Relaxed structures from a DFT study of these cases:
- bis(ethylcyclopentadienyl)ruthenium adsorbed on a full inhibitor layer of (dimethylamino)trimethylsilane (bound by SiMe3(NMe2) → SiC5H14N* + ½ H2; 1.9 per nm²) on bare Ru(0001)
- the reaction Ru(EtCp)2 → C14H17Ru* + H* (by C-H scission; Ru(EtCp)2 = bis(ethylcyclopentadienyl)ruthenium) at a full inhibitor layer of (dimethylamino)trimethylsilane (bound by SiMe3(NMe2) → SiC5H14N* + ½ H2; 1.9 per nm²) on bare Ru(0001)
- the reaction [C5H14NSi]* + Ru(EtCp)2 → EtCp* + [C5H14NSi]Ru(EtCp)* (Ru(EtCp)2 = bis(ethylcyclopentadienyl)ruthenium) at a full inhibitor layer of (dimethylamino)trimethylsilane (bound by SiMe3(NMe2) → SiC5H14N* + ½ H2; 1.9 per nm²) on bare Ru(0001)
- bis(ethylcyclopentadienyl)ruthenium adsorbed on a full inhibitor layer of (dimethylamino)trimethylsilane (bound by SiMe3(NMe2) → SiC5H14N* + ½ H2; 1.9 per nm²), less one molecule per cell, on bare Ru(0001)
- the reaction Ru(EtCp)2 → C14H17Ru* + H* (by C-H scission; Ru(EtCp)2 = bis(ethylcyclopentadienyl)ruthenium) at a full inhibitor layer of (dimethylamino)trimethylsilane (bound by SiMe3(NMe2) → SiC5H14N* + ½ H2; 1.9 per nm²), less one molecule per cell, on bare Ru(0001)

They can include metastable forms and reference structures, such as a clean host or a free molecule. Learned potentials proposed many of the starting structures, and made any amorphous part.

A slab (C29H60N3Ru101Si3), relaxed in r2SCAN+rVV10 with the first 50 atoms held:
196
Lattice="13.485 0 0 -6.7425 11.6784 0 0 0 30" pbc="T T F"
Ru 0 1.557 6
Ru 2.697 1.557 6
Ru 5.394 1.557 6
Ru 8.091 1.557 6
Ru 10.788 1.557 6
Ru -1.349 3.893 6
Ru 1.348 3.893 6
Ru 4.045 3.893 6
Ru 6.742 3.893 6
Ru 9.439 3.893 6
Ru -2.697 6.229 6
Ru 0 6.229 6
Ru 2.697 6.229 6
Ru 5.394 6.229 6
Ru 8.091 6.229 6
Ru -4.046 8.564 6
Ru -1.349 8.564 6
Ru 1.348 8.564 6
Ru 4.045 8.564 6
Ru 6.742 8.564 6
Ru -5.394 10.9 6
Ru -2.697 10.9 6
Ru 0 10.9 6
Ru 2.697 10.9 6
Ru 5.394 10.9 6
Ru 1.348 0.779 8.126
Ru 4.045 0.779 8.126
Ru 6.742 0.779 8.126
Ru 9.439 0.779 8.126
Ru 12.136 0.779 8.126
Ru 0 3.114 8.126
Ru 2.697 3.114 8.126
Ru 5.394 3.114 8.126
Ru 8.091 3.114 8.126
Ru 10.788 3.114 8.126
Ru -1.349 5.45 8.126
Ru 1.348 5.45 8.126
Ru 4.045 5.45 8.126
Ru 6.742 5.45 8.126
Ru 9.439 5.45 8.126
Ru -2.697 7.786 8.126
Ru 0 7.786 8.126
Ru 2.697 7.786 8.126
Ru 5.394 7.786 8.126
Ru 8.091 7.786 8.126
Ru -4.046 10.121 8.126
Ru -1.349 10.121 8.126
Ru 1.348 10.121 8.126
Ru 4.045 10.121 8.126
Ru 6.742 10.121 8.126
Ru 0.003 1.568 10.25
Ru 4.053 3.902 10.249
Ru 9.443 3.891 10.249
Ru 0.004 6.219 10.248
Ru 8.079 6.225 10.245
Ru -1.344 8.561 10.246
Ru 4.035 8.567 10.246
Ru 6.738 8.561 10.247
Ru 2.693 1.563 10.255
Ru 5.398 1.564 10.255
Ru 8.09 1.561 10.254
Ru 10.784 1.553 10.251
Ru -1.336 3.89 10.256
Ru 1.344 3.89 10.261
Ru 6.74 3.905 10.258
Ru -2.694 6.222 10.255
Ru 2.697 6.227 10.256
Ru 5.399 6.224 10.26
Ru -4.057 8.555 10.251
Ru 1.346 8.572 10.261
Ru -5.396 10.914 10.251
Ru -2.684 10.895 10.254
Ru 0.01 10.89 10.251
Ru 2.688 10.891 10.258
Ru 5.387 10.902 10.255
Ru 1.347 0.746 12.337
Ru 4.064 0.798 12.282
Ru 6.741 0.818 12.281
Ru 9.459 0.794 12.294
Ru 12.108 0.751 12.279
Ru 2.733 3.133 12.315
Ru 5.406 3.097 12.292
Ru 8.1 3.082 12.292
Ru 10.763 3.12 12.288
Ru 9.482 5.438 12.277
Ru -1.366 5.452 12.287
Ru 1.374 5.47 12.289
Ru 4.022 5.465 12.291
Ru -2.687 7.764 12.281
Ru 0 7.75 12.309
Ru 2.705 7.754 12.289
Ru 5.364 7.804 12.305
Ru 8.122 7.804 12.325
Ru -4.044 10.117 12.277
Ru -1.374 10.144 12.33
Ru 4.063 10.131 12.29
Ru 6.711 10.123 12.28
Ru -0.008 3.107 12.394
Ru 6.761 5.457 12.394
Ru 1.346 10.127 12.401
H 3.056 3.626 14.404
H 0.114 7.253 14.435
C 8.517 8.067 14.411
C -1.707 10.438 14.424
C 1.364 0.374 14.452
H 4.869 7.795 14.51
H 9.226 0.258 14.724
H 12.05 1.356 14.749
N -0.09 3.005 14.68
H 11.275 2.957 14.689
H 8.067 3.664 14.67
H 9.066 5.141 14.673
N 6.963 5.478 14.67
H -3.978 7.693 14.718
H -5.028 9.12 14.732
N 1.301 10.182 14.699
H -1.783 11.498 14.714
H -2.628 9.944 14.772
H -6.21 11.404 14.766
H -4.448 11.563 14.777
H 7.481 0.546 14.867
H 5.714 3.799 14.913
H -0.914 4.936 14.873
H 0.857 4.886 14.918
H 2.311 8.32 14.858
H 3.351 9.754 14.926
H 4.871 5.357 14.979
C -1.362 2.392 15.107
C 8.144 4.688 15.067
C -0.05 4.369 15.242
C 2.387 9.342 15.241
C 1.551 11.557 15.173
Si 1.281 1.993 15.321
C 2.852 2.998 15.295
C 5.781 4.831 15.277
Si 7.196 7.162 15.327
C -0.34 7.761 15.308
Si -0.319 9.627 15.319
H 3.71 2.328 15.409
H -1.372 7.403 15.372
C 5.533 8.002 15.37
H 5.662 9.087 15.415
H 2.853 3.702 16.135
H 12.031 2.396 16.201
H 8.221 4.618 16.157
H 0.211 7.38 16.176
H -0.091 4.351 16.342
H 4.975 7.684 16.258
H 2.361 9.322 16.342
H 1.658 11.581 16.267
H 5.859 4.807 16.374
H 9.543 2.07 16.471
H 6.912 1.655 16.939
C 7.711 6.984 17.135
H 4.214 11.639 17.069
C 0.945 1.738 17.161
H 8.745 6.65 17.245
C -0.419 10.054 17.155
H 0.089 1.091 17.347
C 8.967 2.492 17.282
H 5.782 10.859 17.334
H -0.363 11.12 17.381
C 7.574 2.277 17.523
H -2.524 4.686 17.459
H -1.395 9.698 17.503
H 1.822 1.245 17.594
H 7.638 7.975 17.595
H 0.796 2.672 17.711
H 7.076 6.308 17.714
H 4.3 10.012 17.746
C 4.779 10.993 17.746
H 0.335 9.54 17.756
H 11.565 3.186 18.127
C 9.46 3.42 18.256
C 10.843 3.99 18.302
H 2.14 10.446 18.607
C 7.2 3.058 18.656
H 12.122 0.85 19.146
H 6.216 3.105 19.098
C 8.359 3.76 19.109
Ru 8.725 1.61 19.249
C 4.836 11.578 19.151
C 2.269 11.134 19.428
C -2.304 4.707 19.601
H -1.27 5.056 19.593
C 10.236 0.11 19.779
H -2.945 5.577 19.752
H 5.417 10.906 19.794
H 8.399 4.431 19.953
H 0.219 11.23 20.321
C 1.25 11.549 20.338
H 11.051 4.04 20.455
C 9.957 0.934 20.916
C 8.58 0.785 21.263
H 10.677 1.558 21.426
H 8.071 1.283 22.075

A slab (C29H60N3Ru101Si3), relaxed in r2SCAN+rVV10 with the first 50 atoms held:
196
Lattice="13.485 0 0 -6.7425 11.6784 0 0 0 30" pbc="T T F"
Ru 0 1.557 6
Ru 2.697 1.557 6
Ru 5.394 1.557 6
Ru 8.091 1.557 6
Ru 10.788 1.557 6
Ru -1.349 3.893 6
Ru 1.348 3.893 6
Ru 4.045 3.893 6
Ru 6.742 3.893 6
Ru 9.439 3.893 6
Ru -2.697 6.229 6
Ru 0 6.229 6
Ru 2.697 6.229 6
Ru 5.394 6.229 6
Ru 8.091 6.229 6
Ru -4.046 8.564 6
Ru -1.349 8.564 6
Ru 1.348 8.564 6
Ru 4.045 8.564 6
Ru 6.742 8.564 6
Ru -5.394 10.9 6
Ru -2.697 10.9 6
Ru 0 10.9 6
Ru 2.697 10.9 6
Ru 5.394 10.9 6
Ru 1.348 0.779 8.126
Ru 4.045 0.779 8.126
Ru 6.742 0.779 8.126
Ru 9.439 0.779 8.126
Ru 12.136 0.779 8.126
Ru 0 3.114 8.126
Ru 2.697 3.114 8.126
Ru 5.394 3.114 8.126
Ru 8.091 3.114 8.126
Ru 10.788 3.114 8.126
Ru -1.349 5.45 8.126
Ru 1.348 5.45 8.126
Ru 4.045 5.45 8.126
Ru 6.742 5.45 8.126
Ru 9.439 5.45 8.126
Ru -2.697 7.786 8.126
Ru 0 7.786 8.126
Ru 2.697 7.786 8.126
Ru 5.394 7.786 8.126
Ru 8.091 7.786 8.126
Ru -4.046 10.121 8.126
Ru -1.349 10.121 8.126
Ru 1.348 10.121 8.126
Ru 4.045 10.121 8.126
Ru 6.742 10.121 8.126
Ru 2.696 1.566 10.236
Ru 5.398 1.569 10.246
Ru 8.095 1.56 10.25
Ru -2.689 6.219 10.246
Ru -0.002 6.227 10.25
Ru -1.34 8.56 10.24
Ru 4.043 8.568 10.248
Ru 6.734 8.559 10.24
Ru 5.384 10.896 10.247
Ru 0.008 1.568 10.251
Ru 10.784 1.559 10.255
Ru -1.338 3.889 10.255
Ru 1.347 3.885 10.261
Ru 4.046 3.892 10.25
Ru 6.743 3.904 10.257
Ru 9.439 3.887 10.251
Ru 2.696 6.227 10.256
Ru 5.401 6.232 10.258
Ru 8.079 6.23 10.251
Ru -4.058 8.57 10.252
Ru 1.342 8.569 10.262
Ru -5.382 10.907 10.25
Ru -2.696 10.885 10.253
Ru 0.007 10.887 10.252
Ru 2.688 10.895 10.256
Ru 12.134 0.747 12.298
Ru 1.312 0.756 12.331
Ru 4.04 0.768 12.296
Ru 6.723 0.8 12.298
Ru 9.446 0.806 12.295
Ru 2.72 3.12 12.294
Ru 5.365 3.13 12.287
Ru 8.111 3.093 12.295
Ru 10.759 3.11 12.294
Ru 4.024 5.441 12.293
Ru -1.318 5.468 12.288
Ru 1.355 5.472 12.294
Ru 9.465 5.453 12.301
Ru -2.697 7.796 12.299
Ru -0.005 7.76 12.295
Ru 2.712 7.769 12.291
Ru 5.372 7.809 12.29
Ru 8.136 7.758 12.339
Ru -4.044 10.119 12.299
Ru 4.05 10.089 12.288
Ru 6.759 10.113 12.301
Ru -1.347 10.168 12.338
Ru 0.004 3.148 12.41
Ru 6.701 5.449 12.405
Ru 1.381 10.095 12.414
C 0.081 0.237 14.036
C 9.196 6.907 14.045
C -1.16 11.511 14.038
H 12.436 0.473 14.169
H 6.353 0.697 14.164
H 9.554 5.804 14.164
H 4.666 0.288 14.471
H -3.435 7.47 14.48
H 6.897 10.899 14.478
N -0.015 3.097 14.743
N 6.647 5.53 14.737
N 1.345 10.119 14.749
H 11.445 2.443 14.837
H 6.298 3.452 14.831
H -1.812 4.197 14.849
H 8.623 0.5 14.862
H 3.104 2.168 14.873
H 4.592 5.066 14.867
H 4.944 6.8 14.872
H -1.095 7.984 14.921
H 3.239 11.042 14.862
H 8.003 3.905 14.966
H 1.785 4.204 14.951
H 0.303 5.167 14.995
H 1.303 8.005 14.966
H 2.916 8.731 14.975
H 6.245 8.733 14.988
C -1.407 3.249 15.223
C 5.287 5.832 15.237
C 2.222 11.208 15.238
Si 0.693 1.506 15.259
C 0.758 4.223 15.316
C 6.988 4.19 15.258
Si 7.823 6.804 15.298
C 1.882 8.861 15.316
Si -0.374 10.373 15.292
C 2.511 1.672 15.646
C -1.209 8.752 15.691
H 2.91 0.659 15.764
C 6.947 8.388 15.751
H -2.281 8.957 15.79
H 7.713 9.163 15.866
H -1.451 3.256 16.319
H 5.261 5.821 16.338
H 2.246 11.238 16.334
H 0.754 4.185 16.416
H 6.893 4.166 16.351
H 1.876 8.892 16.416
H 2.643 2.196 16.599
H -0.85 8.365 16.65
H 6.423 8.285 16.707
H 6.784 0.636 16.836
H 12.387 0.694 16.812
H 9.206 5.311 16.792
C -0.064 1.024 16.916
C 8.586 6.202 16.913
C -0.334 11.294 16.93
H 10.6 1.729 17.233
H 0.504 0.175 17.311
H 9.232 6.999 17.296
H -1.358 11.354 17.314
H 8.286 3.071 17.404
H 4.226 10.369 17.543
H -0.031 1.816 17.67
H 7.84 5.988 17.685
H 0.268 10.791 17.693
H -1.95 5.132 17.803
C 9.878 1.634 18.028
C 8.645 2.346 18.116
H 0.156 6.433 18.147
H -0.65 4.09 18.354
C 4.158 10.163 18.614
C -1.307 4.909 18.659
H 3.187 9.699 18.802
H 4.935 9.437 18.864
C -0.464 6.141 18.998
H 12.036 0.216 19.212
C 9.981 0.76 19.16
C 7.971 1.918 19.298
H -1.103 6.987 19.26
C 4.322 11.445 19.433
H 7.005 2.259 19.638
H 9.514 5.729 19.642
Ru 9.873 2.831 19.849
C -2.144 4.453 19.809
H 0.193 5.944 19.848
C 8.79 0.938 19.935
C 10.065 4.979 20.189
H 4.321 11.207 20.5
H 8.557 0.412 20.849
H -0.847 2.93 20.814
C -1.768 3.495 20.805
C 9.658 4.349 21.402
C 10.68 3.428 21.784
H 8.744 4.541 21.942
H 10.676 2.806 22.665

A slab (C15H42N3Ru100Si3), relaxed in r2SCAN+rVV10 with the first 50 atoms held:
163
Lattice="13.485 0 0 -6.7425 11.6784 0 0 0 25" pbc="T T F"
Ru 0 1.557 6
Ru 2.697 1.557 6
Ru 5.394 1.557 6
Ru 8.091 1.557 6
Ru 10.788 1.557 6
Ru -1.349 3.893 6
Ru 1.348 3.893 6
Ru 4.045 3.893 6
Ru 6.742 3.893 6
Ru 9.439 3.893 6
Ru -2.697 6.229 6
Ru 0 6.229 6
Ru 2.697 6.229 6
Ru 5.394 6.229 6
Ru 8.091 6.229 6
Ru -4.046 8.564 6
Ru -1.349 8.564 6
Ru 1.348 8.564 6
Ru 4.045 8.564 6
Ru 6.742 8.564 6
Ru -5.394 10.9 6
Ru -2.697 10.9 6
Ru 0 10.9 6
Ru 2.697 10.9 6
Ru 5.394 10.9 6
Ru 1.348 0.779 8.126
Ru 4.045 0.779 8.126
Ru 6.742 0.779 8.126
Ru 9.439 0.779 8.126
Ru 12.136 0.779 8.126
Ru 0 3.114 8.126
Ru 2.697 3.114 8.126
Ru 5.394 3.114 8.126
Ru 8.091 3.114 8.126
Ru 10.788 3.114 8.126
Ru -1.349 5.45 8.126
Ru 1.348 5.45 8.126
Ru 4.045 5.45 8.126
Ru 6.742 5.45 8.126
Ru 9.439 5.45 8.126
Ru -2.697 7.786 8.126
Ru 0 7.786 8.126
Ru 2.697 7.786 8.126
Ru 5.394 7.786 8.126
Ru 8.091 7.786 8.126
Ru -4.046 10.121 8.126
Ru -1.349 10.121 8.126
Ru 1.348 10.121 8.126
Ru 4.045 10.121 8.126
Ru 6.742 10.121 8.126
Ru 2.694 1.565 10.241
Ru 5.398 1.568 10.245
Ru 4.046 3.892 10.249
Ru 9.439 3.887 10.25
Ru -2.687 6.221 10.246
Ru -0.001 6.228 10.249
Ru -1.34 8.561 10.241
Ru 4.044 8.567 10.248
Ru 6.735 8.559 10.24
Ru 5.384 10.897 10.245
Ru 0.009 1.568 10.252
Ru 8.095 1.56 10.25
Ru 10.784 1.559 10.254
Ru -1.339 3.888 10.253
Ru 1.347 3.885 10.261
Ru 6.742 3.903 10.256
Ru 2.697 6.227 10.257
Ru 5.402 6.232 10.259
Ru 8.078 6.229 10.251
Ru -4.058 8.57 10.253
Ru 1.342 8.569 10.261
Ru -5.382 10.91 10.252
Ru -2.696 10.885 10.254
Ru 0.006 10.886 10.252
Ru 2.688 10.895 10.254
Ru 12.135 0.748 12.298
Ru 1.306 0.755 12.338
Ru 4.038 0.769 12.298
Ru 6.722 0.798 12.299
Ru 9.446 0.805 12.294
Ru 2.721 3.122 12.295
Ru 5.361 3.13 12.286
Ru 8.112 3.093 12.293
Ru 10.761 3.109 12.292
Ru 4.027 5.443 12.295
Ru -1.316 5.469 12.284
Ru 1.358 5.473 12.293
Ru 9.468 5.456 12.297
Ru -2.697 7.798 12.301
Ru -0.005 7.761 12.295
Ru 2.715 7.768 12.291
Ru 5.372 7.805 12.293
Ru 8.134 7.757 12.338
Ru -4.046 10.121 12.3
Ru 4.052 10.089 12.285
Ru 6.757 10.107 12.295
Ru -1.346 10.169 12.341
Ru 0.003 3.152 12.407
Ru 6.706 5.44 12.407
Ru 1.382 10.095 12.411
C 9.203 6.912 14.039
C -1.146 11.511 14.046
C 0.056 0.266 14.058
H 12.403 0.474 14.167
H 6.362 0.704 14.163
H 9.573 5.811 14.155
H 4.678 0.285 14.479
H -3.431 7.481 14.473
H 6.883 10.927 14.493
N -0.017 3.141 14.746
N 6.718 5.45 14.748
H 6.485 3.359 14.835
H 8.172 3.897 14.843
H -1.762 4.322 14.795
N 1.366 10.108 14.753
H 3.279 10.994 14.825
H 8.684 0.476 14.864
H 3.043 2.093 14.929
H 11.417 2.579 14.85
H 4.702 4.853 14.926
H 0.405 5.197 14.942
H -1.095 8.012 14.947
H 2.911 8.684 14.933
H 1.836 4.159 14.96
H 4.945 6.604 14.97
H 1.284 7.995 14.959
H 6.183 8.643 14.955
C -1.403 3.372 15.209
C 7.168 4.123 15.222
C 2.275 11.176 15.226
Si 0.617 1.53 15.304
C 0.803 4.24 15.302
C 5.357 5.651 15.298
Si 7.834 6.778 15.297
C 1.889 8.836 15.299
Si -0.346 10.387 15.301
C 2.435 1.624 15.708
C 6.89 8.327 15.727
C -1.195 8.78 15.719
H 2.794 0.596 15.824
H -2.264 8.995 15.826
H 7.625 9.131 15.844
H -1.455 3.422 16.305
H 7.17 4.072 16.319
H 2.33 11.194 16.323
H 0.773 4.238 16.402
H 5.367 5.609 16.399
H 1.911 8.858 16.4
H 2.591 2.147 16.657
H 6.362 8.21 16.678
H -0.831 8.387 16.674
H 6.864 0.661 16.817
H 12.188 0.974 16.834
H 9.269 5.354 16.791
C -0.221 1.128 16.941
C 8.629 6.23 16.914
C -0.28 11.33 16.93
H 0.205 0.198 17.332
H 9.26 7.048 17.277
H -1.302 11.424 17.311
H -0.062 1.901 17.698
H 7.899 6.011 17.699
H 0.306 10.814 17.697

A slab (C29H60N3Ru101Si3), relaxed in r2SCAN+rVV10 with the first 50 atoms held:
196
Lattice="13.485 0 0 -6.7425 11.6784 0 0 0 30" pbc="T T F"
Ru 0 1.557 6
Ru 2.697 1.557 6
Ru 5.394 1.557 6
Ru 8.091 1.557 6
Ru 10.788 1.557 6
Ru -1.349 3.893 6
Ru 1.348 3.893 6
Ru 4.045 3.893 6
Ru 6.742 3.893 6
Ru 9.439 3.893 6
Ru -2.697 6.229 6
Ru 0 6.229 6
Ru 2.697 6.229 6
Ru 5.394 6.229 6
Ru 8.091 6.229 6
Ru -4.046 8.564 6
Ru -1.349 8.564 6
Ru 1.348 8.564 6
Ru 4.045 8.564 6
Ru 6.742 8.564 6
Ru -5.394 10.9 6
Ru -2.697 10.9 6
Ru 0 10.9 6
Ru 2.697 10.9 6
Ru 5.394 10.9 6
Ru 1.348 0.779 8.126
Ru 4.045 0.779 8.126
Ru 6.742 0.779 8.126
Ru 9.439 0.779 8.126
Ru 12.136 0.779 8.126
Ru 0 3.114 8.126
Ru 2.697 3.114 8.126
Ru 5.394 3.114 8.126
Ru 8.091 3.114 8.126
Ru 10.788 3.114 8.126
Ru -1.349 5.45 8.126
Ru 1.348 5.45 8.126
Ru 4.045 5.45 8.126
Ru 6.742 5.45 8.126
Ru 9.439 5.45 8.126
Ru -2.697 7.786 8.126
Ru 0 7.786 8.126
Ru 2.697 7.786 8.126
Ru 5.394 7.786 8.126
Ru 8.091 7.786 8.126
Ru -4.046 10.121 8.126
Ru -1.349 10.121 8.126
Ru 1.348 10.121 8.126
Ru 4.045 10.121 8.126
Ru 6.742 10.121 8.126
Ru 2.704 1.55 10.228
Ru 10.782 1.564 10.24
Ru -1.343 3.889 10.241
Ru 6.738 3.881 10.222
Ru 0.002 6.224 10.229
Ru 5.391 6.219 10.246
Ru 8.08 6.213 10.247
Ru -1.353 8.57 10.242
Ru 1.362 8.569 10.235
Ru 0.016 10.89 10.235
Ru 5.392 10.899 10.25
Ru 0.015 1.575 10.261
Ru 5.397 1.556 10.27
Ru 8.088 1.554 10.275
Ru 1.348 3.889 10.254
Ru 4.055 3.891 10.265
Ru 9.434 3.892 10.25
Ru -2.704 6.235 10.251
Ru 2.697 6.236 10.257
Ru -4.047 8.573 10.26
Ru 4.039 8.567 10.252
Ru 6.743 8.577 10.252
Ru -5.37 10.903 10.275
Ru -2.705 10.894 10.265
Ru 2.699 10.903 10.254
Ru 4.024 0.802 12.296
Ru 6.74 0.767 12.338
Ru 9.453 0.819 12.302
Ru 12.155 0.785 12.286
Ru 2.725 3.101 12.293
Ru 5.391 3.108 12.301
Ru 8.083 3.126 12.307
Ru 10.762 3.133 12.28
Ru 4.003 5.425 12.304
Ru 9.472 5.421 12.278
Ru -1.374 5.495 12.266
Ru 1.362 5.485 12.282
Ru 6.709 5.475 12.347
Ru 0.007 7.747 12.27
Ru 8.053 7.721 12.326
Ru -2.628 7.753 12.305
Ru 2.678 7.8 12.296
Ru 5.393 7.774 12.31
Ru -1.312 10.119 12.321
Ru 4.036 10.108 12.309
Ru 6.738 10.139 12.287
Ru 1.298 0.789 12.353
Ru -0.014 3.19 12.385
Ru 1.357 10.115 12.365
Ru -4.016 10.156 12.503
H -4.058 8.47 13.225
C 0.08 0.556 14.124
C 6.615 6.77 14.053
C 0.206 10.74 14.052
H 12.44 0.8 14.196
H 5.829 7.618 14.184
H 6.779 0.17 14.285
H 7.578 7.279 14.346
H -0.803 10.25 14.276
H 4.213 10.542 14.331
H 9.662 1.058 14.553
H 2.882 2.943 14.615
H 8.101 3.289 14.624
C -4.091 10.239 14.615
H 6.892 11.252 14.607
N -0.162 3.399 14.671
H -2.048 4.345 14.711
H 11.367 2.574 14.752
H 1.506 4.714 14.822
H 3.924 4.83 14.76
H -0.085 5.497 14.837
H -3.431 6.298 14.763
H -1.138 7.585 14.931
H 2.181 8.058 14.957
H 7.459 9.167 15.021
C -1.57 3.447 15.116
H 8.627 4.918 15.075
C 0.48 4.629 15.186
H 3.697 6.53 15.193
Si 0.676 1.909 15.268
H -2.294 11.365 15.34
C 2.473 2.354 15.449
C -5.179 9.718 15.409
C 3.953 10.38 15.423
H 3.086 1.457 15.52
H 5.959 2.453 15.461
C 8.118 4.036 15.459
C 4.182 5.6 15.499
C 9.492 0.751 15.621
Si 6.02 5.865 15.615
H 3.936 9.306 15.594
Si 1.176 10.213 15.613
C -3.226 10.866 15.58
C -3.041 6.723 15.679
C -1.8 7.415 15.771
H 0.66 7.766 15.771
C 1.545 8.396 15.782
N 2.72 11.004 15.776
H 8.549 1.204 15.929
N 6.794 4.345 15.905
H 4.797 10.823 15.969
H 10.305 1.201 16.205
H -1.643 3.488 16.212
C 6.069 3.157 16.306
H 8.736 3.596 16.258
H 0.485 4.644 16.286
Ru -3.418 8.798 16.262
H 2.605 2.945 16.361
H 3.745 5.304 16.459
H 5.071 3.402 16.668
H 2.071 8.223 16.728
C -5.043 10.126 16.775
H 5.546 7.909 16.912
C -3.816 10.848 16.895
H 6.808 0.253 17.025
C 0.067 1.577 17.016
C -3.648 6.726 16.967
C 6.256 7.083 17.029
H -0.861 10.436 16.984
C 0.15 10.842 17.046
H 12.515 1.238 17.054
H 6.601 2.636 17.114
H 7.256 7.519 17.064
C -1.637 7.84 17.124
H 8.903 6.254 17.236
H 0.686 0.791 17.452
H -0.79 8.364 17.537
H 7.739 9.922 17.57
H 0.16 2.462 17.653
H 3.276 0.984 17.927
C -2.786 7.429 17.868
H 6.051 6.606 17.992
H 0.587 10.557 18.007
C -3.332 11.586 18.106
H -2.255 11.442 18.222
C -2.963 7.54 19.346
C -4.051 11.203 19.393
H -5.109 11.467 19.353
H -4.025 7.661 19.581
H -3.983 10.129 19.571
H -2.924 5.403 19.733
H -2.452 8.437 19.707
H -1.347 6.182 19.857
C -2.411 6.307 20.067
H 3.128 0.041 20.249
H -2.538 6.391 21.148
